Relaxed crystal structures

ZrAs (I41md), relaxed in r2SCAN:
{"group": "I4_1md", "cell": {"a": 3.61, "c": 12.635}, "sites": [["Zr", "4a", 0, 0, 0], ["As", "4a", 0, 0, 0.4134]]}

NbAs (I41md), relaxed in PBEsol:
{"group": "I4_1md", "cell": {"a": 3.439, "c": 11.592}, "sites": [["Nb", "4a", 0, 0, 0], ["As", "4a", 0, 0, 0.4185]]}

Ti5Nb2Mo5 (C2/m), relaxed in r2SCAN:
{"group": "C2/m", "cell": {"a": 13.669, "b": 4.415, "c": 7.893, "beta": 124.9}, "sites": [["Ti", "2a", 0, 0, 0], ["Ti", "4i", 0.0791, 0, 0.4239], ["Ti", "4i", 0.1745, 0, 0.8542], ["Nb", "4i", 0.3357, 0, 0.6798], ["Mo", "2d", 0, 0.5, 0.5], ["Mo", "4i", 0.2549, 0, 0.2649], ["Mo", "4i", 0.4216, 0, 0.0956]]}

Nb6RuZn (Pm-3), relaxed in r2SCAN:
{"group": "Pm-3", "cell": {"a": 5.141}, "sites": [["Nb", "6f", 0.2455, 0, 0.5], ["Ru", "1a", 0, 0, 0], ["Zn", "1b", 0.5, 0.5, 0.5]]}

Nb6RuZn (P4/mmm), relaxed in r2SCAN:
{"group": "P4/mmm", "cell": {"a": 4.641, "c": 6.324}, "sites": [["Ru", "1a", 0, 0, 0], ["Zn", "1c", 0.5, 0.5, 0], ["Nb", "4i", 0, 0.5, 0.2474], ["Nb", "1b", 0, 0, 0.5], ["Nb", "1d", 0.5, 0.5, 0.5]]}
